Relaxed point defects in Hg2Cd2ZnSe5 (I-4m2)

Each is one defect in a periodic cell, named by the atoms that it adds and removes. Nearby atoms may have rearranged, and its site needn't be the most stable one. Unless it was free, the lattice is the bulk crystal's, which may come from another functional.

Hg in place of one Cd atom (Cd9Hg11Se25Zn5, charge +2), relaxed in r2SCAN+rVV10:
50
Lattice="8.4785 4.2392 0 4.2392 -8.4785 0 2.1196 2.1196 -15.2136" pbc="T T T"
Zn 10.655 -2.127 -15.119
Zn 6.317 -2.023 -15.136
Zn 10.74 2.109 -15.131
Zn 14.374 -2.069 -14.955
Se 10.63 -4.256 -13.927
Se 6.393 -4.206 -13.934
Se 10.656 0 -13.858
Se 6.341 0.123 -13.949
Se 10.657 4.303 -13.941
Cd 8.47 0.032 -12.369
Cd 8.518 -4.231 -12.347
Cd 12.772 0.019 -12.272
Cd 4.275 0.099 -12.324
Cd 8.504 4.209 -12.349
Se 4.245 -2.055 -10.81
Se 8.408 -2.101 -10.819
Se 12.717 -2.146 -10.792
Se 8.478 2.124 -10.775
Se 4.266 2.173 -10.756
Hg 6.361 -6.451 -9.257
Hg 10.55 -2.174 -9.287
Hg 6.318 -2.027 -9.175
Hg 6.369 2.101 -9.182
Hg 10.613 2.178 -9.219
Se 6.308 -4.281 -7.698
Se 10.441 -0.017 -7.709
Se 10.681 -4.25 -7.588
Se 2.249 0.002 -7.565
Se 6.344 0.037 -7.511
Hg 4.106 -4.441 -6.286
Hg 8.448 -3.895 -6.339
Hg 8.633 3.908 -6.103
Hg 4.312 -0.262 -5.888
Hg 8.485 -0.066 -5.932
Se 12.517 -2.279 -4.604
Se 4.305 -2.452 -4.472
Se 8.439 -2.227 -4.365
Se 8.431 2.039 -4.314
Se 3.858 1.499 -3.75
Hg 5.647 -5.593 -2.945
Cd 2.208 -2.102 -2.948
Cd 6.306 -2.046 -2.841
Cd 10.567 -2 -2.847
Cd 6.301 2.07 -2.78
Se 2.784 0.312 -1.928
Se 10.509 -4.19 -1.368
Se 10.652 0.095 -1.282
Se 6.593 -0.014 -1.239
Se 6.367 -4.065 -1.105
Zn 4.474 0.058 -0.071

Se in place of one Zn atom (Cd20Hg20Se51Zn9, charge +2), relaxed in r2SCAN+rVV10:
100
Lattice="12.7177 -4.2392 0 -4.2392 -12.7177 0 2.1196 2.1196 -15.2136" pbc="T T T"
Zn 6.383 -10.564 -15.197
Zn 6.367 -6.354 -15.209
Zn 2.17 -6.35 -15.207
Zn 6.37 -2.148 -15.198
Zn 2.281 -10.605 -15.099
Zn 10.486 -2.102 -15.136
Se 6.36 -12.695 -13.923
Se 10.634 -12.649 -13.901
Se 2.159 -8.47 -13.911
Se 6.372 -8.465 -13.919
Se 10.603 -8.45 -13.9
Se 2.13 -4.248 -13.908
Se 6.363 -4.246 -13.916
Se 10.585 -4.231 -13.925
Se 6.381 -0.019 -13.912
Se 2.122 -0.096 -13.847
Cd 4.256 -12.719 -12.312
Cd 8.404 -12.738 -12.293
Cd 0.131 -8.518 -12.261
Cd 4.283 -8.471 -12.317
Cd 8.468 -8.469 -12.335
Cd 0.015 -4.25 -12.34
Cd 4.255 -4.254 -12.339
Cd 8.464 -4.249 -12.333
Cd 12.631 -4.234 -12.289
Cd 4.32 -0.011 -12.288
Se 8.503 -14.84 -10.764
Se 4.26 -10.597 -10.779
Se 8.517 -10.6 -10.799
Se -0.009 -6.367 -10.788
Se 4.242 -6.356 -10.773
Se 8.486 -6.361 -10.778
Se 12.732 -6.37 -10.79
Se 4.237 -2.14 -10.781
Se 8.489 -2.128 -10.785
Se 0.007 -10.625 -10.749
Hg 2.163 -10.607 -9.163
Hg 6.393 -10.603 -9.194
Hg 10.607 -10.598 -9.15
Hg 2.121 -6.362 -9.184
Hg 6.365 -6.363 -9.18
Hg 10.603 -6.363 -9.186
Hg 2.121 -2.137 -9.177
Hg 6.363 -2.13 -9.192
Hg 10.589 -2.116 -9.176
Hg -2.111 -10.602 -9.138
Se 2.137 -12.733 -7.603
Se 6.378 -12.716 -7.602
Se -2.105 -8.48 -7.58
Se 2.129 -8.479 -7.601
Se 6.377 -8.487 -7.607
Se 10.61 -8.472 -7.589
Se 2.125 -4.246 -7.592
Se 6.353 -4.241 -7.6
Se 10.61 -4.243 -7.606
Se 2.135 -0.019 -7.595
Hg 0.023 -12.721 -6.026
Hg 4.259 -12.715 -6.018
Hg 8.484 -12.704 -6.005
Hg 0.024 -8.479 -6.003
Hg 4.258 -8.477 -6.025
Hg 8.483 -8.48 -6.011
Hg 0.01 -4.254 -6.006
Hg 8.479 -4.252 -6.04
Hg 4.243 -4.242 -6.003
Hg 12.726 -4.247 -6.035
Se 8.485 -14.852 -4.424
Se 0.027 -10.61 -4.413
Se 4.248 -10.598 -4.428
Se 8.49 -10.595 -4.406
Se 0.016 -6.359 -4.404
Se 4.245 -6.362 -4.42
Se 8.473 -6.352 -4.416
Se -0.002 -2.11 -4.414
Se 4.242 -2.108 -4.407
Se 8.469 -2.132 -4.432
Cd 6.353 -14.764 -2.919
Cd 2.145 -10.583 -2.859
Cd 6.356 -10.571 -2.876
Cd 10.612 -10.581 -2.868
Cd -2.11 -10.505 -2.918
Cd 2.138 -6.364 -2.858
Cd 6.355 -6.367 -2.863
Cd 10.595 -6.425 -2.897
Cd 2.113 -2.197 -2.897
Cd 6.365 -2.118 -2.861
Se -1.99 -12.7 -1.315
Se 2.161 -12.715 -1.294
Se 6.368 -12.703 -1.294
Se -2.083 -8.462 -1.276
Se 2.139 -8.476 -1.286
Se 6.356 -8.474 -1.287
Se 10.586 -8.476 -1.266
Se 2.129 -4.243 -1.268
Se 6.343 -4.24 -1.301
Se 10.484 -4.222 -1.334
Zn 8.495 -12.54 -0.116
Zn -0.001 -4.327 -0.059
Se -4.189 -12.665 0
Zn 8.448 -8.469 0.002

Se in place of one Zn atom (Cd20Hg20Se51Zn9), relaxed in r2SCAN+rVV10:
100
Lattice="12.7177 -4.2392 0 -4.2392 -12.7177 0 2.1196 2.1196 -15.2136" pbc="T T T"
Zn 6.42 -10.575 -15.193
Zn 6.359 -6.357 -15.202
Zn 6.312 -2.137 -15.207
Zn 2.275 -10.661 -15.147
Zn 2.107 -2.264 -15.088
Zn 10.441 -2.114 -15.142
Se 2.12 -0.138 -14.031
Se 6.34 -12.695 -13.899
Se 2.16 -8.524 -13.909
Se 6.369 -8.468 -13.903
Se 10.601 -8.348 -13.878
Se 2.126 -4.379 -13.863
Se 6.359 -4.252 -13.909
Se 10.585 -4.214 -13.882
Se 6.361 -0.043 -13.886
Se 10.598 -12.389 -13.823
Cd 12.821 -4.344 -12.44
Cd 4.132 -0.119 -12.432
Cd 8.391 -12.798 -12.272
Cd 4.225 -12.727 -12.309
Cd 0.096 -8.556 -12.296
Cd 4.266 -8.484 -12.313
Cd 8.473 -8.467 -12.322
Cd 0.006 -4.26 -12.306
Cd 4.26 -4.263 -12.316
Cd 8.465 -4.264 -12.321
Se 8.523 -14.946 -10.815
Se -0.04 -10.703 -10.836
Se 4.246 -10.605 -10.764
Se 8.512 -10.616 -10.8
Se -0.033 -6.406 -10.779
Se 4.239 -6.374 -10.751
Se 12.701 -6.38 -10.758
Se 4.289 -2.153 -10.758
Se 8.499 -2.138 -10.77
Se 8.453 -6.366 -10.745
Hg -2.108 -10.583 -9.164
Hg 2.066 -10.627 -9.24
Hg 6.391 -10.597 -9.201
Hg 10.581 -6.374 -9.171
Hg 2.09 -6.299 -9.185
Hg 10.648 -2.175 -9.215
Hg 2.14 -2.13 -9.229
Hg 10.587 -10.592 -9.129
Hg 6.331 -6.363 -9.132
Hg 6.406 -2.15 -9.149
Se 2.15 -8.485 -7.667
Se 2.071 -12.715 -7.613
Se 6.385 -12.745 -7.644
Se -2.124 -8.49 -7.575
Se 6.395 -8.503 -7.581
Se 10.623 -8.474 -7.556
Se 10.594 -4.255 -7.578
Se 2.11 -4.213 -7.573
Se 2.149 -0.019 -7.608
Se 6.382 -4.251 -7.548
Hg 4.232 -12.676 -6.116
Hg 0.066 -8.451 -6.067
Hg 8.45 -12.752 -5.992
Hg -0.014 -12.744 -5.954
Hg 4.238 -8.501 -6.039
Hg 8.497 -8.46 -5.967
Hg 4.238 -4.211 -5.992
Hg 12.749 -4.235 -6.048
Hg 8.503 -4.254 -5.943
Hg 0.018 -4.199 -5.932
Se 0.047 -10.563 -4.459
Se 8.439 -2.056 -4.475
Se 8.477 -14.863 -4.403
Se 4.247 -10.613 -4.44
Se 8.482 -10.615 -4.419
Se 0.019 -6.371 -4.418
Se 4.25 -6.376 -4.446
Se 8.523 -6.362 -4.351
Se 0.005 -2.067 -4.36
Se 4.198 -2.127 -4.356
Cd 6.31 -14.756 -2.916
Cd 2.136 -10.625 -2.867
Cd 6.354 -10.564 -2.875
Cd 10.608 -10.588 -2.872
Cd -2.078 -10.538 -2.915
Cd 2.15 -6.395 -2.867
Cd 6.35 -6.356 -2.869
Cd 6.367 -2.124 -2.866
Cd 10.645 -6.374 -2.754
Cd 2.083 -2.169 -2.755
Se -1.851 -12.658 -1.351
Se 2.208 -12.733 -1.283
Se 6.39 -12.676 -1.291
Se -2.099 -8.463 -1.289
Se 2.133 -8.513 -1.29
Se 6.347 -8.464 -1.288
Se 10.596 -8.518 -1.254
Se 2.086 -4.317 -1.258
Se 6.287 -4.24 -1.297
Se 10.339 -4.147 -1.339
Se 8.483 -16.171 -0.397
Zn 8.505 -12.474 -0.037
Zn 0.021 -8.541 -0.002
Zn 8.464 -8.401 -0.009

Se in place of one Zn atom (Cd20Hg20Se51Zn9, charge +1, atomic moments summing to 0.7 μB), relaxed in r2SCAN+rVV10:
100
Lattice="12.7177 -4.2392 0 -4.2392 -12.7177 0 2.1196 2.1196 -15.2136" pbc="T T T"
Zn 6.41 -10.567 -15.21
Zn 6.314 -2.122 -15.21
Zn 10.427 -2.11 -15.151
Zn 2.297 -10.606 -15.145
Se 6.345 -12.689 -13.929
Se 10.63 -12.502 -13.85
Se 2.161 -8.469 -13.93
Se 6.371 -8.458 -13.931
Se 10.6 -8.394 -13.915
Se 2.118 -4.263 -13.927
Se 6.348 -4.235 -13.933
Se 10.571 -4.208 -13.904
Se 2.114 -0.089 -13.946
Se 6.376 -0.006 -13.916
Cd 0.012 -4.226 -12.351
Cd 4.238 -4.239 -12.359
Cd 12.73 -4.246 -12.383
Cd 4.225 -0.027 -12.389
Cd 4.24 -12.708 -12.326
Cd 8.386 -12.726 -12.293
Cd 0.147 -8.531 -12.259
Cd 4.277 -8.458 -12.337
Cd 8.472 -8.444 -12.349
Cd 8.444 -4.234 -12.341
Se 8.492 -14.857 -10.806
Se -0.005 -10.656 -10.784
Se 4.25 -10.581 -10.794
Se 8.505 -10.576 -10.806
Se -0.008 -6.356 -10.808
Se 4.24 -6.343 -10.79
Se 8.476 -6.344 -10.781
Se 12.719 -6.348 -10.8
Se 4.237 -2.123 -10.8
Se 8.481 -2.114 -10.792
Hg -2.13 -10.594 -9.179
Hg 2.14 -10.6 -9.189
Hg 6.373 -10.587 -9.199
Hg 10.61 -10.581 -9.176
Hg 2.124 -6.339 -9.194
Hg 6.355 -6.346 -9.188
Hg 10.604 -6.346 -9.199
Hg 2.12 -2.119 -9.202
Hg 6.352 -2.118 -9.207
Hg 10.599 -2.116 -9.206
Se 2.12 -12.718 -7.618
Se 6.373 -12.713 -7.623
Se -2.115 -8.47 -7.609
Se 2.13 -8.467 -7.627
Se 6.372 -8.471 -7.612
Se 10.612 -8.458 -7.601
Se 2.112 -4.225 -7.601
Se 6.35 -4.226 -7.605
Se 10.605 -4.228 -7.611
Se 2.122 -0.001 -7.608
Hg 0.005 -12.708 -6.03
Hg 4.246 -12.691 -6.042
Hg 8.481 -12.703 -6.024
Hg 4.246 -8.465 -6.029
Hg 8.486 -8.463 -6.021
Hg 0.015 -8.444 -6.038
Hg 0.004 -4.214 -5.997
Hg 4.234 -4.226 -6.013
Hg 8.477 -4.235 -6.038
Hg 12.719 -4.23 -6.026
Se 0.045 -10.572 -4.457
Se 8.449 -2.099 -4.459
Se 8.482 -14.832 -4.412
Se 4.25 -10.585 -4.435
Se 8.481 -10.588 -4.43
Se 4.235 -6.35 -4.431
Se 0.005 -6.342 -4.422
Se 8.473 -6.341 -4.422
Se -0.002 -2.084 -4.393
Se 4.232 -2.098 -4.417
Cd 6.326 -14.769 -2.922
Cd 2.14 -10.575 -2.869
Cd 6.362 -10.561 -2.879
Cd 10.598 -10.569 -2.882
Cd -2.078 -10.52 -2.93
Cd 2.124 -6.356 -2.867
Cd 6.347 -6.352 -2.872
Cd 10.588 -6.38 -2.87
Cd 2.121 -2.145 -2.858
Cd 6.356 -2.107 -2.869
Se -1.865 -12.667 -1.347
Se 2.202 -12.703 -1.304
Se 6.389 -12.691 -1.304
Se -2.103 -8.451 -1.3
Se 2.125 -8.47 -1.292
Se 6.353 -8.46 -1.296
Se 10.574 -8.47 -1.288
Se 2.092 -4.243 -1.287
Se 6.284 -4.228 -1.307
Se 10.359 -4.189 -1.338
Se 8.494 -16.469 -0.256
Zn 8.497 -12.525 -0.074
Zn 0.015 -8.47 -0.009
Zn 4.241 -8.467 -0.008
Zn 8.457 -8.411 -0.008
Zn -0.027 -4.296 -0.018

One Cd vacancy (Cd9Hg10Se25Zn5), relaxed in r2SCAN+rVV10:
49
Lattice="8.4785 4.2392 0 4.2392 -8.4785 0 2.1196 2.1196 -15.2136" pbc="T T T"
Zn 14.273 -2.062 -14.965
Se 10.626 -4.245 -13.971
Se 6.352 0.084 -14.035
Se 10.623 4.294 -13.969
Se 6.354 -4.209 -13.94
Se 10.639 -0.004 -13.903
Cd 8.513 -4.242 -12.391
Cd 8.458 0.04 -12.413
Cd 4.288 0.086 -12.4
Cd 8.467 4.216 -12.358
Cd 12.736 0.015 -12.295
Se 8.409 -2.095 -10.831
Se 12.756 -2.139 -10.781
Se 4.21 -2.042 -10.827
Se 8.516 2.113 -10.772
Se 4.264 2.153 -10.783
Hg 10.567 -2.153 -9.276
Hg 6.416 -6.484 -9.16
Hg 6.292 -2.075 -9.174
Hg 6.394 2.024 -9.193
Hg 10.636 2.182 -9.122
Se 6.221 -4.272 -7.655
Se 10.641 -4.272 -7.615
Se 10.527 -0.035 -7.64
Se 2.113 -0.008 -7.468
Se 6.256 0.014 -7.492
Hg 8.396 -3.757 -6.376
Hg 4.058 -4.582 -5.976
Hg 8.444 0.057 -5.955
Hg 8.391 4.417 -5.854
Hg 4.2 0.022 -5.739
Se 4.352 -2.322 -4.534
Se 8.515 -2.139 -4.371
Se 8.434 2.16 -4.361
Se 4.564 -6.372 -4.196
Se 3.772 1.693 -3.678
Cd 2.256 -2.061 -2.977
Cd 10.768 -2.066 -2.95
Cd 6.341 -2.338 -2.796
Cd 6.299 1.981 -2.824
Se 2.708 0.392 -1.947
Se 6.331 -4.496 -1.386
Se 10.436 -4.223 -1.392
Se 6.575 -0.132 -1.307
Se 10.653 0.077 -1.348
Zn 4.427 0.056 -0.173
Zn 4.323 -4.172 -0.117
Zn 8.311 -4.204 -0.058
Zn 8.612 -0.017 0

One Cd vacancy (Cd9Hg10Se25Zn5, charge +2), loosely relaxed in r2SCAN+rVV10:
49
Lattice="8.4785 4.2392 0 4.2392 -8.4785 0 2.1196 2.1196 -15.2136" pbc="T T T"
Zn 14.74 -1.998 -15.196
Zn 10.759 -2.125 -15.122
Zn 6.511 2.064 -15.12
Se 10.689 4.284 -14.095
Se 6.449 -0.107 -13.984
Se 6.402 -4.205 -13.891
Se 10.689 0.011 -13.929
Se 6.49 4.209 -13.922
Cd 8.591 -4.23 -12.378
Cd 4.286 -0.012 -12.444
Cd 8.557 -0.032 -12.377
Cd 8.637 4.29 -12.397
Cd 12.76 0.034 -12.291
Se 4.215 2.1 -10.868
Se 8.535 2.132 -10.907
Se 4.201 -2.055 -10.805
Se 8.576 -2.134 -10.817
Se 12.813 -2.114 -10.811
Hg 6.4 -2.192 -9.362
Hg 6.377 2.014 -9.412
Hg 6.442 -6.4 -9.155
Hg 10.72 -2.128 -9.223
Hg 10.554 2.186 -9.207
Se 10.678 -4.342 -7.717
Se 6.097 -4.222 -7.659
Se 6.522 -0.022 -7.713
Se 10.493 0.014 -7.661
Se 1.912 0.008 -7.542
Hg 8.398 -3.851 -6.654
Hg 4.262 -0.395 -6.63
Hg 3.925 -4.315 -5.898
Hg 8.494 -0.031 -5.879
Hg 12.428 -3.94 -5.82
Se 8.511 -2.307 -4.493
Se 4.203 -1.987 -4.491
Se 8.321 2.182 -4.439
Se 4.498 -6.238 -4.284
Cd 6.346 -2.296 -3.024
Cd 2.051 -1.964 -2.994
Cd 10.703 -2.033 -3.046
Cd 6.599 2.029 -2.488
Se 7.282 -6.382 -2.414
Se 10.608 -4.132 -1.369
Se 10.608 0.095 -1.439
Se 6.417 -0.245 -1.3
Se 6.501 -4.437 -1.248
Se 2.251 0.18 -1.225
Zn 4.139 -4.326 -0.056
Zn 8.568 -0.044 -0.056

One Cd vacancy (Cd9Hg10Se25Zn5, charge +4), loosely relaxed in r2SCAN+rVV10:
49
Lattice="8.4785 4.2392 0 4.2392 -8.4785 0 2.1196 2.1196 -15.2136" pbc="T T T"
Zn 6.131 -2.148 -15.16
Zn 6.377 2.141 -15.166
Zn 10.539 2.097 -15.197
Zn 10.647 -2.182 -15.12
Zn 14.614 -2.03 -15.094
Se 6.306 -0.008 -13.995
Se 10.519 -0.035 -13.975
Se 10.63 4.276 -14.01
Se 10.591 -4.273 -13.907
Se 6.296 -4.193 -13.862
Cd 8.415 0.005 -12.362
Cd 8.533 4.223 -12.383
Cd 8.462 -4.216 -12.328
Cd 4.218 -0.006 -12.334
Cd 12.608 0.052 -12.331
Se 12.711 -2.117 -10.871
Se 4.124 -2.096 -10.755
Se 8.487 -2.103 -10.788
Se 4.312 2.13 -10.798
Se 8.524 2.121 -10.824
Hg 6.378 -6.383 -9.393
Hg 6.312 -2.167 -9.332
Hg 10.642 -2.086 -9.285
Hg 6.423 2.223 -9.244
Hg 10.513 2.048 -9.1
Se 6.204 -4.303 -7.662
Se 6.562 0.008 -7.71
Se 10.8 -4.174 -7.584
Se 2.043 0.079 -7.621
Se 10.604 -0.076 -7.508
Hg 8.464 -3.939 -6.627
Hg 4.332 -0.295 -6.579
Hg 4.2 -3.887 -6.013
Hg 8.478 -0.255 -5.932
Hg 8.586 4.139 -5.896
Se 8.635 -2.414 -4.421
Se 4.268 -1.85 -4.383
Se 8.4 2.008 -4.44
Se 4.571 -6.281 -4.179
Cd 6.471 -2.184 -2.992
Cd 2.084 -2.062 -2.963
Cd 10.679 -2.037 -2.809
Se 6.417 -6.339 -2.71
Cd 6.696 2.056 -2.529
Se 6.277 -4.381 -1.298
Se 10.515 -4.201 -1.324
Se 6.305 -0.159 -1.304
Se 10.499 0.105 -1.342
Se 1.99 0.16 -1.309

One Cd vacancy (Cd9Hg10Se25Zn5, charge +1, atomic moments summing to 0.7 μB), relaxed in r2SCAN+rVV10:
49
Lattice="8.4785 4.2392 0 4.2392 -8.4785 0 2.1196 2.1196 -15.2136" pbc="T T T"
Zn 10.733 2.092 -15.211
Zn 14.293 -2.07 -14.968
Se 10.627 -4.249 -13.965
Se 6.361 0.067 -14.044
Se 10.623 4.283 -13.971
Se 6.355 -4.208 -13.942
Se 10.633 -0.013 -13.905
Cd 8.509 -4.242 -12.389
Cd 8.456 0.032 -12.408
Cd 4.292 0.079 -12.411
Cd 8.475 4.213 -12.356
Cd 12.734 0.016 -12.295
Se 8.406 -2.098 -10.819
Se 12.761 -2.139 -10.778
Se 4.205 -2.038 -10.821
Se 4.262 2.146 -10.787
Se 8.505 2.11 -10.767
Hg 10.572 -2.163 -9.292
Hg 6.427 -6.499 -9.164
Hg 6.288 -2.085 -9.176
Hg 6.385 2.035 -9.192
Hg 10.629 2.178 -9.136
Se 6.209 -4.284 -7.657
Se 10.63 -4.265 -7.604
Se 10.516 -0.036 -7.64
Se 2.09 -0.017 -7.459
Se 6.253 0.016 -7.488
Hg 8.371 -3.748 -6.376
Hg 4.032 -4.568 -5.982
Hg 8.435 0.078 -5.95
Hg 4.192 0.018 -5.768
Hg 8.368 4.432 -5.849
Se 4.349 -2.32 -4.527
Se 8.537 -2.116 -4.383
Se 8.433 2.184 -4.356
Se 4.584 -6.344 -4.201
Se 3.771 1.66 -3.674
Cd 2.248 -2.049 -2.957
Cd 10.783 -2.06 -2.947
Cd 6.365 -2.319 -2.814
Cd 6.3 1.993 -2.812
Se 2.694 0.395 -1.927
Se 6.357 -4.478 -1.396
Se 10.455 -4.217 -1.399
Se 10.655 0.077 -1.351
Se 6.571 -0.13 -1.308
Zn 4.428 0.052 -0.159
Zn 4.321 -4.196 -0.127
Zn 8.351 -4.223 -0.053

One Cd vacancy (Cd9Hg10Se25Zn5, charge +3, atomic moments summing to 0.7 μB), loosely relaxed in r2SCAN+rVV10:
49
Lattice="8.4785 4.2392 0 4.2392 -8.4785 0 2.1196 2.1196 -15.2136" pbc="T T T"
Zn 10.647 -2.167 -15.152
Zn 6.227 -2.118 -15.16
Zn 6.378 2.131 -15.164
Zn 10.592 2.078 -15.202
Zn 14.721 -2.072 -15.103
Se 10.559 -0.034 -13.952
Se 10.601 4.229 -13.972
Se 10.599 -4.258 -13.919
Se 6.328 -4.203 -13.886
Se 6.315 0.006 -13.939
Cd 8.472 -4.217 -12.354
Cd 8.445 -0.008 -12.363
Cd 8.505 4.227 -12.374
Cd 4.203 -0.004 -12.345
Cd 12.661 0.038 -12.345
Se 12.716 -2.116 -10.857
Se 4.154 -2.102 -10.776
Se 8.508 -2.115 -10.795
Se 4.281 2.133 -10.815
Se 8.498 2.115 -10.83
Hg 6.376 -6.384 -9.355
Hg 6.334 -2.145 -9.336
Hg 10.649 -2.099 -9.257
Hg 6.389 2.189 -9.264
Hg 10.524 2.07 -9.16
Se 6.209 -4.276 -7.687
Se 6.535 0.01 -7.704
Se 10.768 -4.216 -7.607
Se 2.024 0.049 -7.638
Se 10.592 -0.042 -7.558
Hg 8.454 -3.889 -6.593
Hg 4.304 -0.348 -6.564
Hg 4.189 -3.994 -5.995
Hg 8.496 -0.196 -5.939
Hg 8.547 4.221 -5.875
Se 4.382 -6.248 -4.37
Se 8.557 -2.354 -4.429
Se 4.246 -1.901 -4.409
Se 8.427 2.042 -4.445
Cd 6.416 -2.172 -2.96
Cd 2.094 -2.072 -2.918
Cd 10.662 -2.056 -2.868
Se 6.243 -6.337 -2.641
Cd 6.739 2.081 -2.506
Se 10.572 -4.177 -1.298
Se 6.336 -0.133 -1.278
Se 10.561 0.061 -1.33
Se 6.31 -4.279 -1.238
Se 2.047 0.047 -1.225

One Cd vacancy (Cd19Hg20Se50Zn10, charge -1, atomic moments summing to 0.7 μB), relaxed in r2SCAN+rVV10:
99
Lattice="12.7177 -4.2392 0 -4.2392 -12.7177 0 2.1196 2.1196 -15.2136" pbc="T T T"
Se 10.607 -8.496 -13.957
Se 2.111 -4.243 -13.954
Se 2.123 0.017 -13.966
Se 6.345 0.032 -13.953
Se 6.359 -12.713 -13.929
Se 10.593 -12.721 -13.941
Se 2.123 -8.467 -13.936
Se 6.362 -8.479 -13.935
Se 6.353 -4.227 -13.936
Se 10.604 -4.236 -13.94
Cd 4.219 -12.705 -12.378
Cd 8.492 -12.72 -12.364
Cd -0.003 -8.475 -12.383
Cd 4.229 -8.481 -12.37
Cd 8.497 -8.484 -12.377
Cd -0.001 -4.235 -12.374
Cd 4.217 -4.235 -12.371
Cd 8.478 -4.23 -12.367
Cd 12.737 -4.22 -12.373
Cd 4.226 0.019 -12.375
Se 8.498 -14.833 -10.78
Se -0.029 -10.587 -10.787
Se 4.238 -10.599 -10.779
Se 8.49 -10.597 -10.79
Se -0.018 -6.355 -10.795
Se 4.226 -6.36 -10.79
Se 8.495 -6.356 -10.798
Se 12.733 -6.346 -10.803
Se 4.221 -2.107 -10.8
Se 8.467 -2.105 -10.788
Hg 2.098 -10.595 -9.191
Hg 6.373 -10.618 -9.182
Hg 2.091 -6.356 -9.181
Hg 6.36 -6.36 -9.203
Hg 10.622 -6.356 -9.18
Hg 2.114 -2.058 -9.153
Hg 6.33 -2.096 -9.185
Hg 10.6 -2.121 -9.192
Hg 10.6 -10.654 -9.149
Hg -2.119 -10.598 -9.106
Se 2.068 -12.703 -7.566
Se 6.393 -12.728 -7.57
Se 2.069 -8.482 -7.575
Se 6.355 -8.479 -7.599
Se 10.605 -8.482 -7.601
Se 2.112 -4.228 -7.602
Se 6.361 -4.234 -7.603
Se 10.642 -4.231 -7.577
Se 10.586 -12.717 -7.525
Se 2.11 0.003 -7.523
Hg 4.231 -12.717 -6.016
Hg 4.222 -8.485 -6.004
Hg 8.488 -8.52 -5.983
Hg -0.002 -4.236 -5.955
Hg 4.227 -4.196 -5.987
Hg 8.488 -4.229 -6.004
Hg 8.443 -12.928 -5.858
Hg 0.004 -12.518 -5.863
Hg 0.017 -8.677 -5.872
Hg 12.672 -4.024 -5.854
Se 4.183 -10.601 -4.402
Se 8.472 -10.635 -4.419
Se -0.031 -6.389 -4.429
Se 4.228 -6.35 -4.42
Se 8.488 -6.361 -4.42
Se 0.034 -2.086 -4.43
Se 4.239 -2.084 -4.416
Se 8.534 -2.112 -4.401
Se 8.817 -14.835 -4.16
Se -0.312 -10.594 -4.171
Cd 6.503 -14.836 -2.929
Cd 1.982 -10.587 -2.913
Cd 6.346 -10.616 -2.864
Cd 6.357 -6.353 -2.861
Cd 10.635 -6.362 -2.865
Cd 2.08 -6.344 -2.858
Cd 6.367 -2.095 -2.867
Cd 10.586 -10.737 -2.791
Cd 2.124 -1.978 -2.784
Se -2.117 -12.48 -1.437
Se -2.122 -8.703 -1.429
Se 2.103 -12.697 -1.295
Se 6.373 -12.736 -1.299
Se 2.095 -8.475 -1.294
Se 6.357 -8.48 -1.295
Se 10.598 -8.507 -1.322
Se 2.12 -4.202 -1.311
Se 6.37 -4.228 -1.293
Se 10.624 -4.229 -1.307
Zn -4.129 -12.702 -0.093
Zn -0.113 -12.684 -0.089
Zn 8.581 -12.744 -0.089
Zn -0.115 -8.484 -0.084
Zn 4.234 -12.722 -0.04
Zn 4.222 -8.476 -0.022
Zn 8.498 -8.49 -0.015
Zn -0.008 -4.241 -0.019
Zn 4.234 -4.214 -0.014
Zn 8.514 -4.23 -0.024
